Relaxed structures from a DFT study of a free-standing 1.04 nm thick (100) film of RuAl (Pm-3m); 7 atomic layers, both faces Al-terminated

They can include metastable forms, forms that only their symmetry keeps from distorting, and reference structures, such as a clean host or a free molecule. Many lattices were held, and may come from another functional.

A film (4 Al and 3 Ru atoms), relaxed in r2SCAN:
7
Lattice="2.983 0 0 0 2.983 0 0 0 23.9" pbc="T T F"
Al 1.492 1.492 7.684
Ru 0 0 8.91
Al 1.492 1.492 10.475
Ru 0 0 11.95
Al 1.492 1.492 13.425
Ru 0 0 14.99
Al 1.492 1.492 16.216
